Relaxed structures from a DFT study of these cases:
- an O vacancy with added 2 H near the interface of amorphous SiO2 on amorphous InGaZnO4 (model 2)
- an O vacancy near the interface of amorphous SiO2 on amorphous InGaZnO4 (model 2)

They can include metastable forms and reference structures, such as a clean host or a free molecule. Learned potentials proposed many of the starting structures, and made any amorphous part.

A periodic cell (Ga20H2In20O149Si35Zn20, charge +2), relaxed in r2SCAN:
246
Lattice="11 0 0 0 11 0 0 0 26.7144" pbc="T T T"
In 10.994 9.031 0.04
In 8.397 5.779 0.065
Zn 9.026 1.162 0.22
O 6.992 1.45 0.177
O 3.544 9.042 0.155
O 7.256 3.945 0.537
Zn 10.746 3.515 0.591
O 6.711 6.896 0.738
Zn 5.877 0.148 0.93
O 6.783 9.467 0.902
O 9.736 10.544 0.981
Ga 2.554 10.501 1.079
Zn 2.673 7.552 1.217
O 9.745 7.814 1.285
Zn 2.376 2.544 1.695
O 3.948 6.225 1.7
O 4.224 0.055 1.792
O 9.585 2.419 1.83
O 1.456 9.162 1.808
O 1.042 4.079 2.005
O 1.609 0.841 2.127
O 9.081 5.337 2.085
In 8.492 9.223 2.235
Zn 10.72 6.545 2.304
Zn 10.561 0.703 2.42
In 7.905 3.45 2.568
In 5.72 6.659 2.575
O 1.471 6.814 2.982
O 3.46 3.28 3.064
In 2.824 5.228 3.174
O 6.611 2.03 3.376
O 7.452 7.658 3.444
Ga 4.56 10.267 3.456
O 8.944 10.807 3.533
O 6.762 5.08 3.644
Ga 1.624 8.579 3.615
In 0.046 3.549 3.739
O 3.53 8.755 3.725
Ga 8.492 6.008 3.804
O 6.355 10.204 3.775
Zn 4.831 2.389 4.026
Zn 1.919 0.757 4.14
O 0.213 1.611 4.315
Ga 7.379 0.674 4.389
O 9.165 4.07 4.391
O 4.443 6.247 4.425
O 10.03 6.811 4.409
O 3.823 0.626 4.483
O 0.915 9.976 4.622
Zn 10.091 0.077 5.138
O 1.513 4.603 5.121
Zn 6.893 8.697 5.096
Ga 5.763 5.166 5.327
Ga 3.731 7.716 5.436
O 8.622 1.32 5.649
O 4.604 3.651 5.647
O 1.793 7.761 5.588
In 0.219 6.342 6.041
O 5.019 9.027 5.979
Ga 2.804 3.612 6.102
O 6.695 6.752 6.141
O 8.287 9.573 6.142
O 6.136 0.989 6.228
In 9.022 3.224 6.384
O 7.067 4.242 6.408
In 4.269 0.101 6.501
O 2.493 1.806 6.481
Ga 1.097 9.418 6.467
O 10.96 10.886 6.931
O 4.009 6.678 7.026
O 9.619 5.248 7.057
Zn 6.108 2.719 7.221
Zn 7.786 0.364 7.256
Ga 7.824 5.796 7.289
O 2.656 9.932 7.295
Ga 0.919 1.344 7.407
O 10.843 2.837 7.419
Zn 5.607 7.766 7.458
O 10.879 8.328 7.564
Ga 9.067 8.873 7.608
O 2.688 4.155 7.912
O 7.984 2.248 8.127
Zn 0.657 4.306 8.155
O 1.089 6.143 8.18
Ga 2.993 6.072 8.377
O 8.353 7.351 8.358
O 4.434 0.616 8.606
Zn 3.303 2.436 8.776
O 8.291 10.111 8.819
O 5.344 3.126 8.962
O 1.612 1.372 9.13
O 7.247 5.235 9.052
O 5.38 8.67 9.067
In 3.558 9.711 9.16
Ga 0.582 7.712 9.303
O 2.503 7.782 9.586
Ga 8.473 2.588 9.823
O 4.169 5.802 9.817
Ga 8.691 6.188 9.843
Ga 5.667 4.695 9.872
H 10.216 4.235 10.117
Zn 9.669 10.635 10.095
O 9.914 1.521 10.183
In 6.927 9.022 10.339
In 5.249 1.415 10.401
O 9.297 4.296 10.433
O 0.114 9.316 10.396
O 10.406 6.78 10.466
Ga 0.654 1.961 10.55
O 3.585 2.626 10.783
O 0.928 3.807 10.886
O 3.387 10.544 11.048
O 7.247 2.122 11.132
O 7.888 7.223 11.149
Ga 3.705 7.082 11.168
O 5.943 10.667 11.334
Ga 2.699 3.906 11.634
O 8.546 9.851 11.595
O 5.979 4.786 11.694
In 1.521 10.066 11.746
O 5.309 7.89 11.903
O 0.838 1.044 12.116
In 9.674 8.155 12.087
Zn 10.729 4.679 12.223
O 2.955 5.662 12.236
O 2.692 8.233 12.307
In 7.416 0.393 12.604
Zn 6.931 3.427 12.675
In 6.748 6.435 12.759
In 4.357 9.669 12.766
H 0.069 6.146 12.944
Zn 1.498 7.008 13.235
O 2.543 3.383 13.396
O 0.299 8.857 13.375
O 8.15 4.723 13.523
O 6.106 1.97 13.575
O 10.384 3.449 13.712
O 8.942 0.766 13.844
O 8.416 7.474 13.752
O 2.375 10.451 13.784
In 0.98 2.001 13.925
O 5.655 10.563 14.131
In 3.468 4.994 14.274
O 5.284 6.117 14.329
Si 1.107 9.777 14.511
Si 9.167 4.07 14.641
Si 5.579 1.05 14.813
O 0.123 0.005 14.952
O 2.182 6.468 15.08
Si 9.476 10.991 15.124
O 8.922 9.498 15.249
O 4.09 1.472 15.278
Si 8.25 8.05 15.271
O 8.273 3.02 15.47
O 6.646 8.048 15.543
O 4.066 8.177 15.531
Si 5.329 7.155 15.612
O 1.625 2.47 15.754
O 9.847 5.033 15.767
O 1.476 8.883 15.786
O 6.567 1.165 16.099
Si 2.575 7.734 16.061
Si 3.14 2.395 16.197
O 3.889 3.95 16.164
O 9.165 0.764 16.494
Si 7.972 1.848 16.544
O 8.881 7.251 16.501
O 5.153 6.177 16.885
Si 9.389 5.845 17.11
Si 4.673 4.731 17.434
O 2.655 7.508 17.632
O 3.159 1.952 17.724
O 5.921 3.86 17.886
O 8.209 5.073 17.894
O 7.998 2.421 18.043
O 10.546 6.167 18.179
O 0.74 0.785 18.426
Si 7.407 3.832 18.55
O 3.639 4.877 18.631
Si 1.999 1.773 18.838
Si 2.609 7.929 19.207
O 1.387 3.199 19.276
O 9.846 9.782 19.266
O 3.015 9.468 19.457
Si 10.848 0.044 19.582
Si 10.867 6.565 19.733
O 1.139 7.552 19.727
O 2.868 1.087 20.019
O 3.653 7.05 20.049
O 7.398 3.871 20.152
Si 3.809 5.456 20.153
O 9.937 1.14 20.376
O 0.152 5.176 20.531
O 9.703 7.437 20.456
Si 2.554 10.593 20.547
Si 9.284 8.996 20.622
O 0.958 10.47 20.626
Si 1.268 4.003 20.68
O 5.281 5.228 20.69
O 2.681 4.724 21.034
O 7.693 9.05 20.979
Si 6.502 4.453 21.379
Si 9.391 0.596 21.815
O 0.985 2.881 21.807
O 7.769 0.546 21.908
O 9.819 9.984 21.853
O 3.178 10.457 22.001
O 7.34 5.492 22.25
Si 7.233 10.02 22.231
O 5.87 3.259 22.259
O 5.643 9.883 22.321
O 10.038 1.522 22.966
Si 4.395 10.613 23.028
Si 0.46 2.271 23.197
O 4.86 1.114 23.383
O 9.614 4.982 23.407
O 8.823 7.406 23.372
Si 8.259 5.884 23.516
Si 5.305 2.636 23.617
O 7.828 9.732 23.723
O 1.391 1.222 24.037
O 3.956 3.376 24.195
O 0.473 3.48 24.257
O 0.935 6.012 24.284
Si 8.868 8.672 24.38
O 3.898 9.93 24.398
Si 10.774 4.898 24.5
O 6.456 2.811 24.763
O 3.206 7.354 24.812
O 10.305 9.189 24.831
O 7.542 5.634 24.915
Si 2.05 6.375 25.395
O 5.584 8.304 25.443
Si 4.006 8.657 25.369
Si 1.213 1.263 25.658
Si 3.468 3.531 25.723
O 8.169 8.177 25.797
O 2.747 4.962 25.93
O 10.235 4.918 26.056
O 10.796 1.825 26.216
O 2.39 2.359 26.271
O 1.536 10.797 26.257
Si 6.37 2.907 26.379
Si 6.738 8.239 26.536
O 1.296 7.143 26.608
O 4.763 3.186 26.689

A periodic cell (Ga20H2In20O149Si35Zn20, charge +2), relaxed in r2SCAN:
246
Lattice="11 0 0 0 11 0 0 0 26.7144" pbc="T T T"
In 0.008 9.034 0.035
In 8.429 5.816 0.091
O 3.553 9.044 0.145
Zn 9.048 1.167 0.229
O 7.018 1.477 0.175
O 7.269 3.972 0.546
Zn 10.768 3.524 0.583
O 6.721 6.92 0.744
Zn 5.897 0.176 0.918
O 6.79 9.488 0.903
O 9.752 10.544 0.989
Ga 2.571 10.502 1.075
Zn 2.691 7.551 1.208
O 9.744 7.801 1.265
Zn 2.402 2.533 1.702
O 3.959 6.221 1.698
O 4.248 0.053 1.779
O 9.611 2.431 1.844
O 1.472 9.158 1.8
O 1.07 4.072 1.996
O 1.637 0.833 2.135
O 9.103 5.337 2.103
In 8.495 9.218 2.232
Zn 10.725 6.566 2.323
Zn 10.589 0.69 2.425
In 7.91 3.449 2.567
In 5.73 6.654 2.578
O 1.482 6.815 2.986
O 3.48 3.272 3.075
In 2.828 5.217 3.161
O 6.63 2.015 3.371
O 7.468 7.65 3.445
Ga 4.588 10.258 3.437
O 8.958 10.783 3.543
O 6.769 5.072 3.649
Ga 1.664 8.582 3.605
In 0.028 3.532 3.699
O 3.568 8.739 3.709
Ga 8.499 6 3.819
O 6.377 10.185 3.787
Zn 4.855 2.38 4.036
Zn 1.946 0.777 4.17
O 0.21 1.601 4.29
Ga 7.392 0.661 4.393
O 9.169 4.068 4.4
O 4.458 6.232 4.422
O 10.039 6.812 4.42
O 3.862 0.611 4.472
O 0.956 9.975 4.612
Zn 10.106 0.07 5.133
O 1.518 4.592 5.087
Zn 6.918 8.685 5.11
Ga 5.77 5.157 5.339
Ga 3.76 7.699 5.436
O 1.83 7.756 5.585
O 8.631 1.302 5.651
O 4.608 3.637 5.66
In 0.273 6.309 6.001
O 5.033 9.004 5.991
Ga 2.787 3.569 6.064
O 6.732 6.762 6.132
O 6.147 0.98 6.236
O 8.283 9.556 6.202
O 2.452 1.761 6.375
In 9.021 3.206 6.383
O 7.082 4.245 6.418
Ga 1.129 9.425 6.45
In 4.29 0.078 6.491
O 10.973 10.878 6.908
O 4.067 6.627 7.021
O 9.658 5.23 7.07
Zn 6.112 2.714 7.237
Zn 7.799 0.343 7.273
Ga 7.85 5.811 7.285
O 2.682 9.918 7.3
Ga 0.915 1.351 7.372
O 10.839 2.832 7.418
Zn 5.633 7.751 7.476
O 10.919 8.352 7.567
Ga 9.089 8.856 7.657
O 2.647 4.076 7.877
O 7.975 2.225 8.123
O 1.179 6.156 8.126
Zn 0.503 4.361 8.212
Ga 3.038 5.92 8.304
O 8.444 7.305 8.405
O 4.434 0.639 8.604
Zn 3.295 2.427 8.789
O 8.318 10.083 8.876
O 5.34 3.12 8.979
O 7.087 5.353 9.004
O 1.612 1.329 9.092
O 5.421 8.69 9.067
Ga 0.67 7.766 9.229
In 3.597 9.739 9.172
O 2.518 7.88 9.656
Ga 8.454 2.601 9.817
O 4.074 5.767 9.845
Ga 5.605 4.695 9.888
Ga 8.63 6.038 9.865
O 9.886 1.507 10.226
O 10.544 6.536 10.207
Zn 9.649 10.607 10.203
In 5.209 1.423 10.437
O 9.092 4.269 10.441
H 0.061 5.734 10.391
In 6.958 8.985 10.377
Ga 0.649 1.98 10.476
O 0.034 9.169 10.498
O 3.55 2.69 10.777
O 0.875 3.832 10.844
O 7.218 2.085 11.135
O 3.363 10.6 11.053
Ga 3.648 7.131 11.166
O 8.051 7.188 11.197
O 5.927 10.65 11.346
Ga 2.62 3.968 11.623
O 5.95 4.816 11.709
O 8.526 9.816 11.689
In 1.497 10.095 11.76
O 5.32 7.888 11.851
Zn 10.158 4.039 11.986
O 0.837 1.097 12.07
O 2.835 5.747 12.234
In 9.691 8.156 12.299
O 2.724 8.323 12.393
In 7.39 0.398 12.629
Zn 6.923 3.435 12.635
In 6.743 6.456 12.753
H 10.902 6.61 12.776
In 4.368 9.718 12.754
Zn 1.423 7.111 13.236
O 2.63 3.426 13.384
O 0.313 9.098 13.411
O 8.227 4.683 13.47
O 6.098 2.008 13.579
O 10.433 3.427 13.752
O 8.301 7.495 13.846
O 2.365 10.666 13.825
O 8.911 0.788 13.874
In 1.122 1.992 13.903
O 5.632 10.611 14.148
In 3.443 5.093 14.263
O 5.285 6.212 14.352
Si 1.127 9.95 14.567
Si 9.204 4.077 14.662
Si 5.556 1.107 14.821
O 0.117 0.14 15.046
O 2.139 6.564 15.063
Si 9.468 0.039 15.16
O 4.077 1.552 15.285
O 8.97 9.515 15.263
Si 8.207 8.11 15.354
O 8.292 3.059 15.509
O 4.045 8.248 15.542
Si 5.315 7.243 15.647
O 1.635 2.587 15.742
O 6.614 8.167 15.664
O 9.853 5.089 15.759
O 1.495 9.004 15.803
O 6.533 1.23 16.111
Si 2.55 7.814 16.06
Si 3.143 2.492 16.203
O 3.893 4.041 16.164
O 9.103 0.77 16.539
Si 7.943 1.885 16.572
O 8.856 7.285 16.556
O 5.136 6.26 16.914
Si 9.403 5.878 17.123
Si 4.672 4.804 17.445
O 2.62 7.552 17.628
O 3.157 2.032 17.725
O 5.928 3.939 17.883
O 8.248 5.087 17.918
O 7.962 2.448 18.073
O 10.575 6.202 18.176
O 0.745 0.841 18.425
Si 7.402 3.874 18.567
O 3.642 4.917 18.65
Si 2.003 1.829 18.84
Si 2.604 7.972 19.205
O 1.385 3.248 19.291
O 9.861 9.826 19.258
O 3.008 9.513 19.448
Si 10.854 0.094 19.579
Si 10.872 6.6 19.735
O 1.145 7.586 19.75
O 2.881 1.133 20.009
O 3.663 7.101 20.037
O 7.384 3.921 20.167
Si 3.805 5.507 20.168
O 9.935 1.181 20.374
O 9.699 7.476 20.439
O 0.137 5.213 20.542
Si 2.561 10.642 20.541
Si 9.29 9.037 20.608
O 0.964 10.529 20.628
Si 1.262 4.049 20.694
O 5.267 5.275 20.729
O 2.667 4.787 21.046
O 7.699 9.09 20.965
Si 6.49 4.487 21.401
Si 9.395 0.629 21.812
O 0.992 2.921 21.819
O 9.825 10.018 21.843
O 7.773 0.578 21.91
O 3.191 10.505 21.991
Si 7.241 10.049 22.224
O 5.865 3.275 22.261
O 7.33 5.512 22.284
O 5.651 9.905 22.315
O 10.047 1.546 22.967
Si 4.405 10.633 23.026
Si 0.469 2.293 23.203
O 4.881 1.124 23.408
O 9.617 4.998 23.418
O 8.832 7.425 23.378
Si 8.266 5.906 23.537
Si 5.316 2.652 23.625
O 7.839 9.756 23.714
O 1.401 1.239 24.036
O 3.964 3.388 24.201
O 0.475 3.492 24.273
O 0.945 6.022 24.279
Si 8.876 8.697 24.378
O 3.897 9.931 24.382
Si 10.781 4.914 24.507
O 6.472 2.844 24.764
O 3.224 7.354 24.804
O 10.314 9.212 24.829
O 7.565 5.664 24.945
Si 2.062 6.382 25.389
O 5.596 8.32 25.436
Si 4.015 8.663 25.359
Si 1.228 1.271 25.658
Si 3.479 3.541 25.729
O 8.176 8.214 25.797
O 2.754 4.97 25.933
O 10.252 4.937 26.066
O 10.811 1.829 26.223
O 2.406 2.364 26.274
O 1.55 10.804 26.255
Si 6.389 2.935 26.381
Si 6.745 8.259 26.536
O 1.31 7.155 26.599
O 4.779 3.201 26.693

A periodic cell (Ga20H2In20O149Si35Zn20, charge +2), relaxed in r2SCAN:
246
Lattice="11 0 0 0 11 0 0 0 26.7144" pbc="T T T"
O 4.76 3.195 0.021
In 8.394 5.771 -0.002
In 0.017 9.08 0.019
O 3.573 9.083 0.133
Zn 9.041 1.225 0.231
O 7.014 1.477 0.227
O 7.255 3.978 0.537
Zn 10.781 3.56 0.583
O 6.716 6.899 0.693
Zn 5.904 0.128 0.894
O 6.857 9.482 0.863
O 9.773 10.61 0.965
Ga 2.578 10.551 1.06
Zn 2.702 7.606 1.211
O 9.79 7.903 1.298
Zn 2.393 2.603 1.712
O 3.991 6.283 1.69
O 4.253 0.102 1.751
O 9.612 2.488 1.816
O 1.483 9.219 1.785
O 1.064 4.141 1.992
O 9.1 5.409 2.045
O 1.645 0.893 2.115
In 8.545 9.311 2.236
Zn 10.766 6.599 2.262
Zn 10.609 0.78 2.406
In 7.954 3.539 2.572
In 5.766 6.724 2.556
O 1.516 6.884 2.943
O 3.471 3.347 3.081
In 2.862 5.304 3.166
O 6.657 2.143 3.389
O 7.495 7.741 3.41
Ga 4.608 10.341 3.425
O 8.982 10.93 3.511
Ga 1.66 8.646 3.591
O 6.813 5.177 3.659
O 3.574 8.832 3.68
O 6.409 10.307 3.734
In 0.09 3.639 3.752
Ga 8.548 6.103 3.783
Zn 4.879 2.489 4.018
Zn 1.975 0.856 4.138
O 0.252 1.695 4.292
O 3.894 0.709 4.441
Ga 7.431 0.782 4.378
O 9.213 4.186 4.398
O 4.501 6.348 4.413
O 10.101 6.874 4.387
O 0.958 10.07 4.574
Zn 10.104 0.184 5.125
O 1.572 4.714 5.068
Zn 6.937 8.794 5.054
Ga 5.805 5.292 5.336
Ga 3.771 7.818 5.401
O 1.849 7.85 5.543
O 8.664 1.486 5.646
O 4.652 3.753 5.634
O 5.05 9.144 5.931
Ga 2.831 3.69 6.044
In 0.262 6.404 6.05
O 8.373 9.665 6.028
O 6.178 1.113 6.239
O 6.763 6.939 6.16
O 2.516 1.873 6.332
In 9.065 3.425 6.415
Ga 1.146 9.538 6.394
In 4.309 0.205 6.462
O 7.075 4.429 6.461
O 0.006 0.008 6.897
O 4.096 6.764 7.001
O 9.581 5.468 7.129
Zn 7.854 0.603 7.242
Zn 6.135 2.864 7.203
O 2.708 10 7.249
Ga 0.935 1.522 7.281
O 10.974 3.092 7.28
Ga 7.811 5.989 7.365
Zn 5.62 7.928 7.436
O 10.906 8.405 7.419
Ga 9.116 8.994 7.509
O 2.764 4.201 7.853
O 8.041 2.508 8.143
O 1.193 6.253 8.102
Ga 3.068 6.071 8.288
Zn 0.747 4.367 8.457
O 4.458 0.728 8.583
O 8.357 7.633 8.553
O 8.408 10.345 8.659
Zn 3.354 2.526 8.768
O 1.646 1.494 8.995
O 5.426 3.2 8.986
O 5.434 8.84 9.043
O 7.126 5.551 9.11
Ga 0.7 7.911 9.122
In 3.572 9.846 9.133
O 2.588 7.909 9.56
Zn 9.899 10.822 9.841
Ga 8.523 2.887 9.853
Ga 5.628 4.775 9.894
O 4.051 5.771 9.863
Ga 8.659 6.285 9.989
O 0.35 9.55 10.044
O 9.925 1.727 10.06
In 7.168 9.176 10.054
O 10.549 6.821 10.23
In 5.261 1.472 10.405
Ga 0.667 2.163 10.373
H 0.02 5.993 10.422
O 1.022 4.008 10.488
O 9.096 4.527 10.655
O 3.637 2.756 10.77
O 3.389 10.705 11.031
O 7.292 2.198 11.131
Ga 3.517 7.189 11.118
O 7.955 7.437 11.323
O 6.038 10.664 11.277
O 8.727 10.111 11.352
Ga 2.649 4.095 11.466
O 5.953 4.821 11.743
In 1.466 10.197 11.692
O 5.143 7.859 11.824
O 0.816 1.19 11.895
O 2.765 5.837 12.2
O 2.552 8.431 12.337
Zn 9.992 4.589 12.386
In 7.546 0.505 12.457
In 4.415 9.694 12.553
Zn 6.892 3.447 12.699
In 6.513 6.546 12.716
In 9.133 8.621 12.725
H 10.902 5.995 12.814
Zn 1.269 7.071 13.127
O 2.511 3.515 13.224
O 0.096 8.871 13.377
O 6.194 1.821 13.518
O 10.336 3.097 13.699
O 8.235 4.425 13.72
In 1.174 1.965 13.774
O 1.827 10.819 13.831
O 8.094 7.278 13.984
O 8.328 10.324 14.007
In 3.298 5.093 14.245
O 5.244 10.513 14.183
O 5.154 6.203 14.388
Si 0.759 9.871 14.559
Si 5.356 1.025 14.698
Si 9.231 3.647 14.788
O 3.906 1.694 14.978
O 1.984 6.545 14.99
O 10.602 10.828 15.164
Si 9.093 10.299 15.45
O 8.422 2.473 15.556
O 1.544 2.674 15.632
Si 8.015 7.601 15.598
O 3.893 8.228 15.557
Si 5.143 7.22 15.701
O 1.351 8.973 15.732
O 6.485 8.087 15.813
O 9.937 4.607 15.902
O 9.133 8.733 15.861
Si 2.386 7.78 16.001
O 6.166 1.201 16.084
Si 3.046 2.5 16.091
O 3.838 4.014 16.162
O 8.456 0.112 16.649
Si 7.652 1.503 16.62
O 8.265 6.389 16.594
O 4.908 6.255 16.965
Si 9.396 5.404 17.222
Si 4.733 4.715 17.401
O 3.076 1.862 17.546
O 6.173 4.037 17.533
O 2.39 7.472 17.56
O 7.636 2.038 18.127
O 10.475 6.232 18.09
O 8.671 4.418 18.25
O 0.68 0.755 18.371
Si 7.353 3.564 18.568
Si 1.976 1.719 18.73
O 3.925 4.575 18.762
Si 2.517 7.859 19.134
O 1.4 3.156 19.193
O 9.84 9.748 19.251
O 2.953 9.386 19.41
Si 10.825 0.023 19.562
Si 10.798 6.521 19.681
O 3.643 6.949 19.811
O 1.098 7.467 19.773
O 2.888 1.022 19.867
O 6.993 3.706 20.104
Si 3.813 5.399 20.172
O 9.909 1.115 20.354
O 0.047 5.084 20.404
O 9.646 7.401 20.417
Si 2.553 10.56 20.472
Si 1.21 3.96 20.594
Si 9.264 8.969 20.607
O 0.956 10.485 20.598
O 2.575 4.753 20.961
O 5.162 5.341 21.004
O 7.678 9.047 20.971
Si 6.396 4.413 21.434
O 0.967 2.84 21.736
Si 9.395 0.573 21.808
O 9.822 9.958 21.829
O 7.775 0.532 21.922
O 3.204 10.478 21.915
O 7.455 5.358 22.155
Si 7.233 10.007 22.236
O 5.819 3.216 22.328
O 5.644 9.884 22.329
O 10.058 1.502 22.947
Si 4.371 10.594 23.005
Si 0.48 2.263 23.161
O 8.811 7.381 23.308
O 4.812 1.079 23.444
O 9.698 4.998 23.353
Si 8.305 5.836 23.445
Si 5.267 2.598 23.682
O 7.845 9.703 23.717
O 1.407 1.224 24.02
O 3.934 3.37 24.24
O 0.525 3.487 24.203
O 0.995 6.017 24.285
Si 8.89 8.627 24.343
O 3.823 9.862 24.324
Si 10.83 4.905 24.471
O 6.43 2.773 24.808
O 7.572 5.567 24.832
O 10.326 9.141 24.798
O 3.28 7.304 24.859
Si 2.08 6.374 25.426
O 5.626 8.383 25.417
Si 4.03 8.656 25.358
Si 1.214 1.286 25.643
Si 3.464 3.535 25.768
O 8.202 8.104 25.758
O 10.256 4.928 26.014
O 2.738 4.956 25.992
O 10.801 1.869 26.186
O 1.532 10.819 26.245
O 2.39 2.359 26.284
Si 6.365 2.913 26.42
Si 6.779 8.25 26.509
O 1.316 7.172 26.61

A periodic cell (Ga20H2In20O149Si35Zn20, charge +2), relaxed in r2SCAN:
246
Lattice="11 0 0 0 11 0 0 0 26.7144" pbc="T T T"
O 4.766 3.201 0.01
In 0.019 9.089 0.017
O 3.575 9.096 0.131
Zn 9.045 1.233 0.226
O 7.016 1.481 0.224
O 7.261 3.982 0.533
Zn 10.785 3.568 0.577
O 6.722 6.905 0.691
Zn 5.906 0.134 0.897
O 6.861 9.489 0.861
O 9.776 10.62 0.964
Ga 2.578 10.563 1.058
Zn 2.702 7.618 1.208
O 9.793 7.914 1.298
Zn 2.401 2.616 1.704
O 3.991 6.295 1.688
O 4.252 0.114 1.753
O 9.614 2.498 1.814
O 1.484 9.23 1.783
O 1.069 4.153 1.985
O 9.099 5.417 2.044
O 1.646 0.908 2.114
In 8.547 9.319 2.237
Zn 10.765 6.608 2.263
Zn 10.61 0.79 2.402
In 7.951 3.544 2.571
In 5.768 6.731 2.553
O 1.516 6.894 2.944
O 3.476 3.36 3.076
In 2.865 5.316 3.167
O 6.65 2.154 3.396
O 7.492 7.748 3.412
Ga 4.602 10.354 3.427
O 8.98 10.939 3.51
Ga 1.656 8.659 3.59
In 0.089 3.655 3.74
O 6.81 5.183 3.659
O 3.568 8.846 3.686
O 6.403 10.314 3.733
Ga 8.545 6.11 3.781
Zn 4.872 2.503 4.034
Zn 1.975 0.876 4.138
O 0.255 1.716 4.295
O 3.89 0.719 4.45
Ga 7.425 0.788 4.378
O 9.213 4.192 4.395
O 4.499 6.358 4.41
O 10.096 6.882 4.386
O 0.954 10.086 4.571
Zn 10.111 0.203 5.12
O 1.561 4.729 5.079
Zn 6.924 8.796 5.055
Ga 5.8 5.297 5.339
Ga 3.762 7.824 5.402
O 1.839 7.864 5.543
O 8.664 1.488 5.642
O 4.636 3.771 5.649
O 5.048 9.142 5.937
In 0.259 6.417 6.05
O 8.364 9.664 6.025
Ga 2.816 3.718 6.073
O 6.179 1.111 6.233
O 6.75 6.931 6.168
O 2.513 1.898 6.344
In 9.069 3.424 6.409
Ga 1.142 9.56 6.393
In 4.312 0.204 6.469
O 7.076 4.421 6.454
O 0.012 0.034 6.898
O 4.071 6.764 6.997
O 9.584 5.473 7.122
Zn 7.859 0.59 7.237
Zn 6.142 2.857 7.206
Ga 0.939 1.546 7.297
O 10.953 3.1 7.344
O 2.709 10.001 7.253
Ga 7.807 5.979 7.365
Zn 5.602 7.918 7.443
O 10.904 8.427 7.418
Ga 9.104 8.982 7.502
O 2.715 4.221 7.887
O 8.042 2.494 8.126
O 1.167 6.277 8.137
Ga 3.05 6.094 8.306
Zn 0.676 4.42 8.504
O 8.349 7.618 8.548
O 4.467 0.715 8.586
O 8.416 10.331 8.657
Zn 3.38 2.55 8.766
O 1.679 1.513 9.002
O 5.406 3.185 8.981
O 7.142 5.522 9.109
Ga 0.731 7.964 9.116
O 5.432 8.819 9.06
In 3.572 9.843 9.142
O 2.619 7.894 9.564
Ga 8.551 2.882 9.822
O 4.074 5.772 9.846
Zn 9.933 10.798 9.81
Ga 5.636 4.762 9.886
Ga 8.671 6.276 9.986
O 0.484 9.649 9.99
O 9.943 1.71 10.062
In 7.182 9.134 10.059
O 10.495 7.022 10.253
In 5.25 1.435 10.426
Ga 0.692 2.111 10.385
O 0.985 3.97 10.639
O 9.188 4.526 10.561
O 3.629 2.732 10.787
H 10.988 6.452 10.86
O 7.314 2.197 11.093
Ga 3.602 7.172 11.12
O 3.457 10.715 11.052
O 7.966 7.396 11.341
O 8.778 10.077 11.32
O 6.091 10.637 11.271
Ga 2.696 4.074 11.521
O 5.928 4.795 11.728
In 1.53 10.213 11.718
O 0.799 1.183 11.936
O 5.219 7.814 11.859
Zn 10.466 4.456 12.053
O 2.849 5.822 12.21
O 2.614 8.428 12.32
In 7.612 0.513 12.401
H 0.051 6.021 12.637
In 4.497 9.658 12.558
Zn 6.875 3.417 12.673
In 9.164 8.606 12.71
In 6.604 6.447 12.772
Zn 1.348 7.101 13.129
O 2.467 3.536 13.274
O 6.157 1.773 13.424
O 0.135 8.88 13.365
O 10.299 3.244 13.597
O 8.034 4.513 13.747
In 1.117 1.981 13.808
O 1.868 10.826 13.841
O 8.137 7.318 14.015
O 8.36 10.351 13.967
O 5.225 10.5 14.222
In 3.328 5.109 14.264
O 5.174 6.215 14.405
Si 0.786 9.884 14.553
Si 5.356 1.031 14.663
Si 9.165 3.791 14.68
O 3.914 1.719 14.961
O 1.993 6.561 14.988
O 10.631 10.869 15.119
Si 9.116 10.354 15.414
O 8.478 2.539 15.474
Si 8.024 7.667 15.618
O 3.892 8.245 15.552
O 1.532 2.655 15.659
Si 5.151 7.248 15.703
O 1.346 8.983 15.741
O 9.891 4.733 15.807
O 6.483 8.131 15.807
O 9.142 8.802 15.869
O 6.204 1.282 16.014
Si 2.39 7.796 16.005
Si 3.051 2.502 16.084
O 3.832 4.027 16.164
Si 7.692 1.589 16.543
O 8.487 0.193 16.593
O 8.258 6.485 16.651
O 4.899 6.283 16.967
Si 9.403 5.465 17.187
Si 4.736 4.74 17.396
O 3.096 1.865 17.54
O 6.186 4.085 17.519
O 2.398 7.484 17.563
O 7.666 2.095 18.062
O 10.511 6.251 18.061
O 8.699 4.455 18.208
O 0.696 0.758 18.361
Si 7.378 3.607 18.536
Si 1.992 1.723 18.721
O 3.93 4.583 18.756
Si 2.53 7.866 19.138
O 1.415 3.159 19.183
O 9.85 9.755 19.238
O 2.969 9.392 19.414
Si 10.836 0.03 19.551
Si 10.812 6.53 19.66
O 3.656 6.955 19.812
O 1.111 7.475 19.777
O 2.9 1.028 19.863
O 7.025 3.733 20.078
Si 3.821 5.403 20.169
O 9.919 1.121 20.342
O 0.054 5.089 20.381
O 9.653 7.405 20.393
Si 2.563 10.568 20.47
Si 1.215 3.966 20.581
Si 9.273 8.973 20.591
O 0.966 10.493 20.59
O 2.579 4.759 20.955
O 5.17 5.333 20.999
O 7.686 9.049 20.96
Si 6.416 4.417 21.416
O 0.969 2.85 21.726
Si 9.404 0.576 21.795
O 9.829 9.961 21.816
O 7.784 0.534 21.909
O 3.21 10.491 21.916
O 7.465 5.37 22.145
Si 7.241 10.011 22.224
O 5.852 3.213 22.313
O 5.652 9.889 22.318
O 10.064 1.506 22.936
Si 4.383 10.603 22.999
Si 0.484 2.27 23.151
O 9.703 5.002 23.347
O 8.822 7.387 23.304
O 4.829 1.088 23.435
Si 8.312 5.843 23.438
Si 5.287 2.606 23.668
O 7.85 9.707 23.707
O 1.41 1.232 24.013
O 3.954 3.381 24.225
O 0.53 3.494 24.196
O 0.998 6.025 24.281
Si 8.896 8.635 24.338
O 3.837 9.876 24.322
Si 10.835 4.911 24.465
O 6.445 2.78 24.801
O 7.576 5.574 24.824
O 10.329 9.152 24.796
O 3.281 7.32 24.853
Si 2.085 6.384 25.42
O 5.629 8.388 25.418
Si 4.034 8.668 25.356
Si 1.219 1.297 25.636
Si 3.474 3.543 25.752
O 8.206 8.112 25.753
O 10.259 4.934 26.008
O 2.749 4.965 25.977
O 10.806 1.879 26.183
O 1.536 10.831 26.241
O 2.397 2.37 26.272
Si 6.372 2.917 26.413
Si 6.784 8.256 26.507
O 1.32 7.179 26.607
In 8.395 5.774 26.707
